Relaxed structures from a DFT study of the Pd vacancy on Si-terminated MnP-type PdSi(001)

They can include metastable forms and reference structures, such as a clean host or a free molecule. Learned potentials proposed many of the starting structures, and made any amorphous part.

The clean face (6 Pd and 7 Si atoms), relaxed in r2SCAN with the first 6 atoms held:
13
Lattice="3.45 0 0 0 5.5832 0 0 0 24" pbc="T T F"
Si 0.863 4.601 6.5
Pd 2.587 2.808 7.228
Pd 2.587 0.017 7.951
Si 0.863 1.809 8.679
Si 2.587 3.774 9.565
Pd 0.863 5.567 10.294
Pd 0.863 2.777 10.967
Si 2.587 0.953 11.761
Si 0.863 4.595 12.686
Pd 2.587 2.842 13.219
Pd 2.587 0.021 14.169
Si 0.863 1.845 14.89
Si 2.587 3.483 15.593

A slab (36 Pd and 42 Si atoms), relaxed in r2SCAN with the first 36 atoms held:
78
Lattice="10.3501 5.5832 0 0 11.1664 0 0 0 24" pbc="T T F"
Si 0.863 4.601 6.5
Si 4.313 4.601 6.5
Si 7.763 4.601 6.5
Si 0.863 10.184 6.5
Si 4.313 10.184 6.5
Si 7.763 10.184 6.5
Pd 2.588 2.808 7.228
Pd 2.588 8.391 7.228
Pd 6.038 8.391 7.228
Pd 9.488 8.391 7.228
Pd 6.038 13.975 7.228
Pd 9.488 13.975 7.228
Pd 2.588 5.6 7.951
Pd 6.038 5.6 7.951
Pd 9.488 5.6 7.951
Pd 2.588 11.183 7.951
Pd 6.038 11.183 7.951
Pd 9.488 11.183 7.951
Si 0.863 1.809 8.679
Si 0.863 7.392 8.679
Si 4.313 7.393 8.679
Si 7.763 7.393 8.679
Si 4.313 12.976 8.679
Si 7.763 12.976 8.679
Si 2.588 3.774 9.565
Si 6.038 3.774 9.565
Si 2.588 9.357 9.565
Si 6.038 9.357 9.565
Si 9.488 9.357 9.565
Si 9.488 14.94 9.565
Pd 0.863 5.567 10.294
Pd 4.313 5.567 10.294
Pd 7.763 5.567 10.294
Pd 0.863 11.15 10.294
Pd 4.313 11.15 10.294
Pd 7.763 11.15 10.294
Pd 0.863 2.778 10.964
Pd 4.313 2.778 10.964
Pd 0.863 8.361 10.964
Pd 4.313 8.361 10.964
Pd 7.763 8.361 10.964
Pd 7.763 13.945 10.964
Si 2.588 6.532 11.768
Si 6.038 6.532 11.768
Si 9.488 6.532 11.768
Si 2.588 12.115 11.768
Si 6.038 12.115 11.768
Si 9.488 12.115 11.768
Si 0.863 4.6 12.689
Si 4.313 4.6 12.689
Si 7.763 4.6 12.689
Si 0.863 10.183 12.689
Si 4.313 10.183 12.689
Si 7.763 10.183 12.689
Pd 2.588 2.845 13.216
Pd 2.588 8.428 13.216
Pd 6.038 8.428 13.216
Pd 9.488 8.428 13.216
Pd 6.038 14.012 13.216
Pd 9.488 14.012 13.216
Pd 2.588 5.606 14.178
Pd 6.038 5.606 14.178
Pd 9.488 5.606 14.178
Pd 2.588 11.189 14.178
Pd 6.038 11.189 14.178
Pd 9.488 11.189 14.178
Si 0.863 1.844 14.883
Si 0.863 7.427 14.883
Si 4.313 7.427 14.883
Si 7.763 7.427 14.883
Si 4.313 13.01 14.883
Si 7.763 13.01 14.883
Si 2.588 3.486 15.59
Si 6.038 3.486 15.59
Si 2.588 9.07 15.59
Si 6.038 9.07 15.59
Si 9.488 9.07 15.59
Si 9.488 14.653 15.59

A slab (35 Pd and 42 Si atoms), relaxed in r2SCAN with the first 36 atoms held:
77
Lattice="10.3501 5.5832 0 0 11.1664 0 0 0 24" pbc="T T F"
Si 0.863 4.601 6.5
Si 4.313 4.601 6.5
Si 7.763 4.601 6.5
Si 0.863 10.184 6.5
Si 4.313 10.184 6.5
Si 7.763 10.184 6.5
Pd 2.588 2.808 7.228
Pd 2.588 8.391 7.228
Pd 6.038 8.391 7.228
Pd 9.488 8.391 7.228
Pd 6.038 13.975 7.228
Pd 9.488 13.975 7.228
Pd 2.588 5.6 7.951
Pd 6.038 5.6 7.951
Pd 9.488 5.6 7.951
Pd 2.588 11.183 7.951
Pd 6.038 11.183 7.951
Pd 9.488 11.183 7.951
Si 0.863 1.809 8.679
Si 0.863 7.392 8.679
Si 4.313 7.393 8.679
Si 7.763 7.393 8.679
Si 4.313 12.976 8.679
Si 7.763 12.976 8.679
Si 2.588 3.774 9.565
Si 6.038 3.774 9.565
Si 2.588 9.357 9.565
Si 6.038 9.357 9.565
Si 9.488 9.357 9.565
Si 9.488 14.94 9.565
Pd 0.863 5.567 10.294
Pd 4.313 5.567 10.294
Pd 7.763 5.567 10.294
Pd 0.863 11.15 10.294
Pd 4.313 11.15 10.294
Pd 7.763 11.15 10.294
Pd 0.862 2.772 10.941
Pd 4.314 2.773 10.941
Pd 7.752 8.346 10.972
Pd 0.89 8.374 10.993
Pd 4.285 8.374 10.993
Pd 7.774 13.929 10.972
Si 9.499 6.541 11.733
Si 2.587 6.576 11.737
Si 6.027 12.125 11.733
Si 6.034 6.503 11.803
Si 9.491 12.086 11.803
Si 2.587 12.049 12.047
Si 7.806 4.538 12.646
Si 7.718 10.121 12.646
Si 0.813 4.595 12.693
Si 4.362 4.595 12.693
Si 0.95 10.213 12.686
Si 4.224 10.213 12.687
Pd 2.587 2.944 13.193
Pd 9.535 8.423 13.202
Pd 5.992 14.007 13.202
Pd 2.587 8.416 13.342
Pd 6.013 8.364 13.288
Pd 9.51 13.947 13.286
Pd 2.588 5.699 13.986
Pd 9.491 5.609 14.109
Pd 6.034 11.193 14.108
Pd 6.247 5.609 14.215
Pd 9.279 11.192 14.215
Si 7.821 7.396 14.762
Si 7.705 12.978 14.762
Si 0.784 7.074 14.886
Si 4.391 7.073 14.888
Si 2.589 1.418 14.976
Si 2.588 10.279 15.028
Si 0.467 9.387 15.237
Si 4.709 9.386 15.238
Si 0.292 1.836 15.272
Si 4.886 13.003 15.274
Si 6.389 3.588 15.647
Si 9.138 9.169 15.646

A slab (35 Pd and 42 Si atoms), relaxed in r2SCAN with the first 36 atoms held:
77
Lattice="10.3501 5.5832 0 0 11.1664 0 0 0 24" pbc="T T F"
Si 0.863 4.601 6.5
Si 4.313 4.601 6.5
Si 7.763 4.601 6.5
Si 0.863 10.184 6.5
Si 4.313 10.184 6.5
Si 7.763 10.184 6.5
Pd 2.588 2.808 7.228
Pd 2.588 8.391 7.228
Pd 6.038 8.391 7.228
Pd 9.488 8.391 7.228
Pd 6.038 13.975 7.228
Pd 9.488 13.975 7.228
Pd 2.588 5.6 7.951
Pd 6.038 5.6 7.951
Pd 9.488 5.6 7.951
Pd 2.588 11.183 7.951
Pd 6.038 11.183 7.951
Pd 9.488 11.183 7.951
Si 0.863 1.809 8.679
Si 0.863 7.392 8.679
Si 4.313 7.393 8.679
Si 7.763 7.393 8.679
Si 4.313 12.976 8.679
Si 7.763 12.976 8.679
Si 2.588 3.774 9.565
Si 6.038 3.774 9.565
Si 2.588 9.357 9.565
Si 6.038 9.357 9.565
Si 9.488 9.357 9.565
Si 9.488 14.94 9.565
Pd 0.863 5.567 10.294
Pd 4.313 5.567 10.294
Pd 7.763 5.567 10.294
Pd 0.863 11.15 10.294
Pd 4.313 11.15 10.294
Pd 7.763 11.15 10.294
Pd 0.915 2.762 11.012
Pd 4.263 2.757 10.969
Pd 0.883 8.346 10.986
Pd 7.796 8.328 10.984
Pd 4.248 8.371 10.988
Pd 7.76 13.943 10.988
Si 6.064 6.508 11.745
Si 2.605 6.591 11.761
Si 9.496 6.571 11.802
Si 6.04 12.078 11.767
Si 9.479 12.145 11.75
Si 2.598 12.116 11.894
Si 0.962 4.633 12.612
Si 4.398 4.609 12.609
Si 0.876 10.205 12.61
Si 7.784 10.069 12.652
Si 4.31 10.207 12.722
Si 7.802 4.486 12.755
Pd 5.955 8.374 13.191
Pd 5.917 13.957 13.214
Pd 9.575 13.907 13.339
Pd 2.622 2.909 13.401
Pd 9.592 8.442 13.366
Pd 2.495 8.454 13.391
Pd 9.497 5.608 14.033
Pd 6.137 5.617 14.131
Pd 2.849 5.745 14.114
Pd 6.23 11.071 14.125
Pd 9.392 11.213 14.104
Si 3.292 11.726 14.324
Si 7.821 7.391 14.684
Si 7.72 12.998 14.67
Si 0.818 7.021 14.824
Si 4.281 7.574 15.037
Si 1.404 10.463 14.989
Si 0.556 4.004 15.09
Si 4.391 2.399 15.262
Si 6.443 3.596 15.593
Si 6.231 8.932 15.587
Si 2.735 4.028 15.809
Si 2.209 8.454 15.991

A slab (35 Pd and 42 Si atoms), relaxed in r2SCAN with the first 36 atoms held:
77
Lattice="10.3501 5.5832 0 0 11.1664 0 0 0 24" pbc="T T F"
Si 0.863 4.601 6.5
Si 4.313 4.601 6.5
Si 7.763 4.601 6.5
Si 0.863 10.184 6.5
Si 4.313 10.184 6.5
Si 7.763 10.184 6.5
Pd 2.588 2.808 7.228
Pd 2.588 8.391 7.228
Pd 6.038 8.391 7.228
Pd 9.488 8.391 7.228
Pd 6.038 13.975 7.228
Pd 9.488 13.975 7.228
Pd 2.588 5.6 7.951
Pd 6.038 5.6 7.951
Pd 9.488 5.6 7.951
Pd 2.588 11.183 7.951
Pd 6.038 11.183 7.951
Pd 9.488 11.183 7.951
Si 0.863 1.809 8.679
Si 0.863 7.392 8.679
Si 4.313 7.393 8.679
Si 7.763 7.393 8.679
Si 4.313 12.976 8.679
Si 7.763 12.976 8.679
Si 2.588 3.774 9.565
Si 6.038 3.774 9.565
Si 2.588 9.357 9.565
Si 6.038 9.357 9.565
Si 9.488 9.357 9.565
Si 9.488 14.94 9.565
Pd 0.863 5.567 10.294
Pd 4.313 5.567 10.294
Pd 7.763 5.567 10.294
Pd 0.863 11.15 10.294
Pd 4.313 11.15 10.294
Pd 7.763 11.15 10.294
Pd 7.769 8.297 10.949
Pd 4.332 2.726 10.98
Pd 0.807 2.769 10.958
Pd 0.885 8.364 10.953
Pd 4.316 8.38 11.043
Pd 7.768 13.958 11.035
Si 2.576 6.548 11.747
Si 6.069 6.502 11.809
Si 9.495 6.515 11.799
Si 6.047 12.135 11.763
Si 9.498 12.14 11.778
Si 2.558 12.168 11.779
Si 4.382 4.606 12.52
Si 7.798 10.093 12.534
Si 1.106 10.252 12.593
Si 0.755 4.644 12.723
Si 7.84 4.581 12.781
Si 4.373 10.099 12.813
Pd 2.471 3.009 13.179
Pd 6.151 8.336 13.342
Pd 2.446 8.377 13.335
Pd 9.473 8.42 13.284
Pd 5.97 13.998 13.323
Pd 9.623 13.99 13.288
Si 1.718 0.963 14.143
Pd 2.777 5.648 14.08
Pd 9.809 5.581 14.119
Pd 6.308 11.166 14.129
Pd 9.265 11.202 14.178
Pd 5.939 5.582 14.265
Si 4.3 7.457 14.721
Si 7.847 13.13 14.719
Si 4.022 3.676 14.903
Si 7.935 6.989 14.855
Si 3.782 11.196 14.897
Si 0.821 6.875 14.967
Si 7.849 9.342 15.046
Si 0.786 9.206 15.242
Si 5.234 12.923 15.61
Si 6.643 3.662 15.844
Si 3.09 9.162 15.773

A slab (35 Pd and 42 Si atoms), relaxed in r2SCAN with the first 36 atoms held:
77
Lattice="10.3501 5.5832 0 0 11.1664 0 0 0 24" pbc="T T F"
Si 0.863 4.601 6.5
Si 4.313 4.601 6.5
Si 7.763 4.601 6.5
Si 0.863 10.184 6.5
Si 4.313 10.184 6.5
Si 7.763 10.184 6.5
Pd 2.588 2.808 7.228
Pd 2.588 8.391 7.228
Pd 6.038 8.391 7.228
Pd 9.488 8.391 7.228
Pd 6.038 13.975 7.228
Pd 9.488 13.975 7.228
Pd 2.588 5.6 7.951
Pd 6.038 5.6 7.951
Pd 9.488 5.6 7.951
Pd 2.588 11.183 7.951
Pd 6.038 11.183 7.951
Pd 9.488 11.183 7.951
Si 0.863 1.809 8.679
Si 0.863 7.392 8.679
Si 4.313 7.393 8.679
Si 7.763 7.393 8.679
Si 4.313 12.976 8.679
Si 7.763 12.976 8.679
Si 2.588 3.774 9.565
Si 6.038 3.774 9.565
Si 2.588 9.357 9.565
Si 6.038 9.357 9.565
Si 9.488 9.357 9.565
Si 9.488 14.94 9.565
Pd 0.863 5.567 10.294
Pd 4.313 5.567 10.294
Pd 7.763 5.567 10.294
Pd 0.863 11.15 10.294
Pd 4.313 11.15 10.294
Pd 7.763 11.15 10.294
Pd 0.871 2.764 10.944
Pd 4.3 2.777 10.945
Pd 7.756 8.337 10.995
Pd 0.895 8.372 10.995
Pd 4.3 8.367 10.985
Pd 7.76 13.929 10.959
Si 6.017 12.119 11.736
Si 2.589 6.506 11.797
Si 6.02 6.532 11.806
Si 9.513 6.562 11.766
Si 9.468 12.127 11.762
Si 2.583 12.018 12.079
Si 0.782 4.634 12.619
Si 7.718 4.551 12.615
Si 7.684 10.087 12.648
Si 4.322 4.632 12.712
Si 0.855 10.173 12.725
Si 4.205 10.205 12.665
Pd 2.596 2.921 13.206
Pd 9.616 8.458 13.246
Pd 5.98 14.024 13.173
Pd 2.614 8.322 13.338
Pd 5.988 8.367 13.342
Pd 9.465 13.97 13.271
Pd 9.305 5.574 14.027
Pd 5.998 11.155 14.108
Pd 9.184 11.265 14.144
Pd 2.421 5.587 14.169
Pd 6.196 5.652 14.213
Si 7.887 7.465 14.725
Si 7.623 12.975 14.792
Si 0.685 7.134 14.883
Si 4.28 7.057 14.871
Si 2.27 10.391 14.854
Si 2.593 1.52 15.227
Si 1.271 3.458 15.22
Si 4.44 9.436 15.161
Si 4.886 12.991 15.23
Si 0.207 9.41 15.382
Si 6.34 3.61 15.637
Si 9.263 9.278 15.586

A slab (35 Pd and 42 Si atoms), relaxed in r2SCAN with the first 36 atoms held:
77
Lattice="10.3501 5.5832 0 0 11.1664 0 0 0 24" pbc="T T F"
Si 0.863 4.601 6.5
Si 4.313 4.601 6.5
Si 7.763 4.601 6.5
Si 0.863 10.184 6.5
Si 4.313 10.184 6.5
Si 7.763 10.184 6.5
Pd 2.588 2.808 7.228
Pd 2.588 8.391 7.228
Pd 6.038 8.391 7.228
Pd 9.488 8.391 7.228
Pd 6.038 13.975 7.228
Pd 9.488 13.975 7.228
Pd 2.588 5.6 7.951
Pd 6.038 5.6 7.951
Pd 9.488 5.6 7.951
Pd 2.588 11.183 7.951
Pd 6.038 11.183 7.951
Pd 9.488 11.183 7.951
Si 0.863 1.809 8.679
Si 0.863 7.392 8.679
Si 4.313 7.393 8.679
Si 7.763 7.393 8.679
Si 4.313 12.976 8.679
Si 7.763 12.976 8.679
Si 2.588 3.774 9.565
Si 6.038 3.774 9.565
Si 2.588 9.357 9.565
Si 6.038 9.357 9.565
Si 9.488 9.357 9.565
Si 9.488 14.94 9.565
Pd 0.863 5.567 10.294
Pd 4.313 5.567 10.294
Pd 7.763 5.567 10.294
Pd 0.863 11.15 10.294
Pd 4.313 11.15 10.294
Pd 7.763 11.15 10.294
Pd 0.872 2.764 10.944
Pd 4.298 2.777 10.945
Pd 7.756 8.337 10.995
Pd 0.896 8.372 10.995
Pd 4.3 8.367 10.985
Pd 7.76 13.929 10.959
Si 6.017 12.119 11.736
Si 2.589 6.505 11.797
Si 6.019 6.532 11.806
Si 9.512 6.562 11.766
Si 9.468 12.128 11.762
Si 2.587 12.022 12.072
Si 0.782 4.633 12.62
Si 7.717 4.55 12.615
Si 7.682 10.087 12.648
Si 4.322 4.632 12.711
Si 0.855 10.172 12.726
Si 4.201 10.205 12.665
Pd 2.597 2.92 13.209
Pd 9.616 8.458 13.246
Pd 5.979 14.024 13.172
Pd 2.615 8.321 13.338
Pd 5.987 8.368 13.342
Pd 9.465 13.97 13.272
Pd 9.304 5.574 14.027
Pd 5.995 11.155 14.108
Pd 9.183 11.265 14.144
Pd 2.421 5.587 14.17
Pd 6.195 5.652 14.213
Si 7.886 7.465 14.724
Si 7.621 12.975 14.791
Si 0.685 7.133 14.883
Si 4.28 7.058 14.87
Si 2.265 10.39 14.855
Si 2.589 1.519 15.23
Si 1.27 3.458 15.221
Si 4.438 9.437 15.162
Si 4.882 12.991 15.229
Si 0.203 9.407 15.385
Si 6.337 3.609 15.636
Si 9.263 9.279 15.586

A slab (35 Pd and 42 Si atoms), relaxed in r2SCAN with the first 36 atoms held:
77
Lattice="10.3501 5.5832 0 0 11.1664 0 0 0 24" pbc="T T F"
Si 0.863 4.601 6.5
Si 4.313 4.601 6.5
Si 7.763 4.601 6.5
Si 0.863 10.184 6.5
Si 4.313 10.184 6.5
Si 7.763 10.184 6.5
Pd 2.588 2.808 7.228
Pd 2.588 8.391 7.228
Pd 6.038 8.391 7.228
Pd 9.488 8.391 7.228
Pd 6.038 13.975 7.228
Pd 9.488 13.975 7.228
Pd 2.588 5.6 7.951
Pd 6.038 5.6 7.951
Pd 9.488 5.6 7.951
Pd 2.588 11.183 7.951
Pd 6.038 11.183 7.951
Pd 9.488 11.183 7.951
Si 0.863 1.809 8.679
Si 0.863 7.392 8.679
Si 4.313 7.393 8.679
Si 7.763 7.393 8.679
Si 4.313 12.976 8.679
Si 7.763 12.976 8.679
Si 2.588 3.774 9.565
Si 6.038 3.774 9.565
Si 2.588 9.357 9.565
Si 6.038 9.357 9.565
Si 9.488 9.357 9.565
Si 9.488 14.94 9.565
Pd 0.863 5.567 10.294
Pd 4.313 5.567 10.294
Pd 7.763 5.567 10.294
Pd 0.863 11.15 10.294
Pd 4.313 11.15 10.294
Pd 7.763 11.15 10.294
Pd 0.84 2.763 10.917
Pd 4.324 2.777 10.968
Pd 0.895 8.356 10.996
Pd 4.285 8.357 11.049
Pd 7.711 8.369 10.996
Pd 7.788 13.939 10.957
Si 9.507 6.55 11.724
Si 6.027 12.144 11.744
Si 2.595 6.514 11.801
Si 6.046 6.557 11.807
Si 2.56 12.109 11.798
Si 9.473 12.08 11.783
Si 0.845 4.588 12.615
Si 7.898 4.614 12.648
Si 3.883 10.253 12.647
Si 4.358 4.547 12.715
Si 1.076 10.189 12.713
Si 7.66 10.177 12.759
Pd 2.504 2.853 13.159
Pd 9.509 8.454 13.162
Pd 6.114 14.037 13.227
Pd 9.496 13.98 13.223
Pd 2.511 8.313 13.432
Pd 6.094 8.336 13.448
Pd 2.581 5.468 14.09
Pd 9.742 5.686 14.102
Pd 5.73 11.27 14.072
Pd 6.225 5.569 14.159
Pd 9.54 11.162 14.191
Si 7.675 12.629 14.713
Si 4.4 6.986 14.842
Si 7.914 7.329 14.808
Si 0.833 1.937 14.915
Si 4.364 9.52 14.946
Si 0.632 7.468 15.033
Si 5.043 13.243 15.361
Si 2.861 3.253 15.483
Si 9.372 14.921 15.525
Si 9.398 9.05 15.568
Si 6.896 14.744 15.615
Si 2.798 8.2 16.068

A slab (35 Pd and 42 Si atoms), relaxed in r2SCAN with the first 36 atoms held:
77
Lattice="10.3501 5.5832 0 0 11.1664 0 0 0 24" pbc="T T F"
Si 0.863 4.601 6.5
Si 4.313 4.601 6.5
Si 7.763 4.601 6.5
Si 0.863 10.184 6.5
Si 4.313 10.184 6.5
Si 7.763 10.184 6.5
Pd 2.588 2.808 7.228
Pd 2.588 8.391 7.228
Pd 6.038 8.391 7.228
Pd 9.488 8.391 7.228
Pd 6.038 13.975 7.228
Pd 9.488 13.975 7.228
Pd 2.588 5.6 7.951
Pd 6.038 5.6 7.951
Pd 9.488 5.6 7.951
Pd 2.588 11.183 7.951
Pd 6.038 11.183 7.951
Pd 9.488 11.183 7.951
Si 0.863 1.809 8.679
Si 0.863 7.392 8.679
Si 4.313 7.393 8.679
Si 7.763 7.393 8.679
Si 4.313 12.976 8.679
Si 7.763 12.976 8.679
Si 2.588 3.774 9.565
Si 6.038 3.774 9.565
Si 2.588 9.357 9.565
Si 6.038 9.357 9.565
Si 9.488 9.357 9.565
Si 9.488 14.94 9.565
Pd 0.863 5.567 10.294
Pd 4.313 5.567 10.294
Pd 7.763 5.567 10.294
Pd 0.863 11.15 10.294
Pd 4.313 11.15 10.294
Pd 7.763 11.15 10.294
Pd 0.837 2.746 10.922
Pd 7.768 13.939 10.931
Pd 4.355 2.788 10.972
Pd 0.904 8.373 11.028
Pd 7.701 8.362 10.986
Pd 4.303 8.356 11.052
Si 9.513 6.54 11.725
Si 9.478 12.087 11.744
Si 6.027 12.156 11.75
Si 2.575 6.535 11.804
Si 6.036 6.558 11.817
Si 2.574 12.042 11.865
Si 0.821 4.546 12.585
Si 7.917 4.632 12.598
Si 4.022 10.222 12.674
Si 7.68 10.185 12.718
Si 4.393 4.579 12.783
Si 1.083 10.156 12.786
Pd 2.559 2.862 13.13
Pd 9.447 8.452 13.159
Pd 9.39 13.943 13.203
Pd 6.173 14.053 13.239
Pd 6.108 8.376 13.42
Pd 2.614 8.303 13.513
Pd 2.433 5.485 14.137
Pd 9.702 5.679 14.117
Pd 5.8 11.274 14.065
Pd 6.39 5.608 14.175
Pd 9.568 11.152 14.16
Si 4.287 6.814 14.697
Si 7.729 12.661 14.725
Si 0.899 1.931 14.827
Si 0.656 7.443 14.869
Si 7.953 7.453 14.978
Si 4.34 9.503 15.038
Si 5.09 13.258 15.37
Si 2.9 3.271 15.457
Si 9.457 14.87 15.529
Si 9.588 9.095 15.56
Si 6.939 14.737 15.681
Si 5.826 7.857 16.053

A slab (35 Pd and 42 Si atoms), relaxed in r2SCAN with the first 36 atoms held:
77
Lattice="10.3501 5.5832 0 0 11.1664 0 0 0 24" pbc="T T F"
Si 0.863 4.601 6.5
Si 4.313 4.601 6.5
Si 7.763 4.601 6.5
Si 0.863 10.184 6.5
Si 4.313 10.184 6.5
Si 7.763 10.184 6.5
Pd 2.588 2.808 7.228
Pd 2.588 8.391 7.228
Pd 6.038 8.391 7.228
Pd 9.488 8.391 7.228
Pd 6.038 13.975 7.228
Pd 9.488 13.975 7.228
Pd 2.588 5.6 7.951
Pd 6.038 5.6 7.951
Pd 9.488 5.6 7.951
Pd 2.588 11.183 7.951
Pd 6.038 11.183 7.951
Pd 9.488 11.183 7.951
Si 0.863 1.809 8.679
Si 0.863 7.392 8.679
Si 4.313 7.393 8.679
Si 7.763 7.393 8.679
Si 4.313 12.976 8.679
Si 7.763 12.976 8.679
Si 2.588 3.774 9.565
Si 6.038 3.774 9.565
Si 2.588 9.357 9.565
Si 6.038 9.357 9.565
Si 9.488 9.357 9.565
Si 9.488 14.94 9.565
Pd 0.863 5.567 10.294
Pd 4.313 5.567 10.294
Pd 7.763 5.567 10.294
Pd 0.863 11.15 10.294
Pd 4.313 11.15 10.294
Pd 7.763 11.15 10.294
Pd 0.822 2.761 10.96
Pd 4.327 2.782 10.969
Pd 0.879 8.365 10.967
Pd 4.356 8.353 11.022
Pd 7.709 8.37 10.956
Pd 7.785 13.938 10.952
Si 9.485 12.135 11.749
Si 2.603 6.512 11.805
Si 6.036 6.522 11.839
Si 9.494 6.523 11.771
Si 2.55 12.089 11.833
Si 6.024 12.094 11.801
Si 0.765 4.544 12.64
Si 3.993 10.269 12.62
Si 7.841 4.586 12.658
Si 1.068 10.187 12.741
Si 7.663 10.294 12.708
Si 4.308 4.551 12.757
Pd 2.545 2.844 13.192
Pd 9.334 8.457 13.187
Pd 6.122 13.994 13.22
Pd 9.517 14.041 13.181
Pd 2.616 8.37 13.309
Pd 6.219 8.389 13.37
Pd 2.39 5.47 14.094
Pd 9.499 11.305 14.139
Pd 6.137 5.441 14.199
Pd 9.684 5.607 14.178
Pd 5.611 11.139 14.188
Si 0.955 7.4 14.752
Si 4.326 13.105 14.805
Si 7.872 7.186 14.887
Si 4.269 9.147 14.874
Si 0.469 2.031 15.03
Si 8.149 13.167 15.124
Si 2.452 3.283 15.574
Si 9.191 9.341 15.559
Si 6.164 14.421 15.614
Si 9.915 14.711 15.571
Si 5.5 7.271 15.736
Si 6.785 9.282 15.765

A slab (35 Pd and 42 Si atoms), relaxed in r2SCAN with the first 36 atoms held:
77
Lattice="10.3501 5.5832 0 0 11.1664 0 0 0 24" pbc="T T F"
Si 0.863 4.601 6.5
Si 4.313 4.601 6.5
Si 7.763 4.601 6.5
Si 0.863 10.184 6.5
Si 4.313 10.184 6.5
Si 7.763 10.184 6.5
Pd 2.588 2.808 7.228
Pd 2.588 8.391 7.228
Pd 6.038 8.391 7.228
Pd 9.488 8.391 7.228
Pd 6.038 13.975 7.228
Pd 9.488 13.975 7.228
Pd 2.588 5.6 7.951
Pd 6.038 5.6 7.951
Pd 9.488 5.6 7.951
Pd 2.588 11.183 7.951
Pd 6.038 11.183 7.951
Pd 9.488 11.183 7.951
Si 0.863 1.809 8.679
Si 0.863 7.392 8.679
Si 4.313 7.393 8.679
Si 7.763 7.393 8.679
Si 4.313 12.976 8.679
Si 7.763 12.976 8.679
Si 2.588 3.774 9.565
Si 6.038 3.774 9.565
Si 2.588 9.357 9.565
Si 6.038 9.357 9.565
Si 9.488 9.357 9.565
Si 9.488 14.94 9.565
Pd 0.863 5.567 10.294
Pd 4.313 5.567 10.294
Pd 7.763 5.567 10.294
Pd 0.863 11.15 10.294
Pd 4.313 11.15 10.294
Pd 7.763 11.15 10.294
Pd 0.841 2.757 10.934
Pd 4.332 2.787 10.946
Pd 0.893 8.374 10.947
Pd 7.788 13.926 10.946
Pd 4.323 8.367 11.003
Pd 7.711 8.373 10.993
Si 6.02 12.123 11.746
Si 9.487 12.121 11.747
Si 2.595 6.492 11.792
Si 6.017 6.543 11.825
Si 9.511 6.535 11.756
Si 2.596 12.012 11.897
Si 7.866 4.54 12.633
Si 0.78 4.57 12.594
Si 1.054 10.203 12.737
Si 7.691 10.201 12.716
Si 4.323 4.559 12.785
Si 4.118 10.186 12.795
Pd 2.553 2.833 13.143
Pd 9.475 8.436 13.196
Pd 6.09 14.03 13.183
Pd 9.589 14.034 13.179
Pd 2.562 8.334 13.294
Pd 5.962 8.409 13.355
Pd 2.415 5.441 14.122
Pd 5.891 11.275 14.11
Pd 9.498 11.271 14.127
Pd 6.238 5.492 14.187
Pd 9.583 5.565 14.165
Si 7.855 7.316 14.691
Si 4.269 13.045 14.801
Si 7.898 13.086 14.903
Si 0.936 7.345 15.012
Si 0.246 1.96 15.297
Si 3.292 7.374 15.344
Si 2.348 3.184 15.508
Si 6.04 3.334 15.572
Si 9.039 9.328 15.606
Si 6.608 9.42 15.641
Si 9.68 14.637 15.561
Si 5.569 7.309 15.759

A slab (35 Pd and 42 Si atoms), relaxed in r2SCAN with the first 36 atoms held:
77
Lattice="10.3501 5.5832 0 0 11.1664 0 0 0 24" pbc="T T F"
Si 0.863 4.601 6.5
Si 4.313 4.601 6.5
Si 7.763 4.601 6.5
Si 0.863 10.184 6.5
Si 4.313 10.184 6.5
Si 7.763 10.184 6.5
Pd 2.588 2.808 7.228
Pd 2.588 8.391 7.228
Pd 6.038 8.391 7.228
Pd 9.488 8.391 7.228
Pd 6.038 13.975 7.228
Pd 9.488 13.975 7.228
Pd 2.588 5.6 7.951
Pd 6.038 5.6 7.951
Pd 9.488 5.6 7.951
Pd 2.588 11.183 7.951
Pd 6.038 11.183 7.951
Pd 9.488 11.183 7.951
Si 0.863 1.809 8.679
Si 0.863 7.392 8.679
Si 4.313 7.393 8.679
Si 7.763 7.393 8.679
Si 4.313 12.976 8.679
Si 7.763 12.976 8.679
Si 2.588 3.774 9.565
Si 6.038 3.774 9.565
Si 2.588 9.357 9.565
Si 6.038 9.357 9.565
Si 9.488 9.357 9.565
Si 9.488 14.94 9.565
Pd 0.863 5.567 10.294
Pd 4.313 5.567 10.294
Pd 7.763 5.567 10.294
Pd 0.863 11.15 10.294
Pd 4.313 11.15 10.294
Pd 7.763 11.15 10.294
Pd 4.34 2.785 10.936
Pd 7.763 13.932 10.917
Pd 0.84 2.747 10.952
Pd 0.913 8.377 10.995
Pd 4.353 8.359 11.003
Pd 7.67 8.368 11.015
Si 6.018 12.132 11.732
Si 9.476 12.12 11.724
Si 2.586 6.51 11.758
Si 9.518 6.543 11.764
Si 6.034 6.56 11.825
Si 2.571 12.02 11.89
Si 0.777 4.543 12.601
Si 7.861 4.606 12.588
Si 7.665 10.209 12.72
Si 4.33 4.575 12.766
Si 4.114 10.239 12.802
Si 1.114 10.098 12.851
Pd 2.595 2.858 13.143
Pd 9.402 8.454 13.207
Pd 6.109 14.049 13.162
Pd 9.429 14.011 13.151
Pd 2.746 8.274 13.366
Pd 5.875 8.372 13.479
Pd 2.356 5.496 14.143
Pd 5.907 11.348 14.109
Pd 9.538 11.284 14.093
Pd 6.279 5.525 14.167
Pd 9.597 5.552 14.159
Si 4.216 6.847 14.739
Si 0.88 7.459 14.702
Si 4.3 13.118 14.824
Si 7.952 7.267 14.924
Si 7.845 13.06 14.917
Si 0.252 1.978 15.245
Si 2.341 3.249 15.496
Si 6.072 3.412 15.558
Si 9.091 9.384 15.595
Si 6.694 9.628 15.606
Si 9.688 14.624 15.551
Si 5.896 7.474 16.152
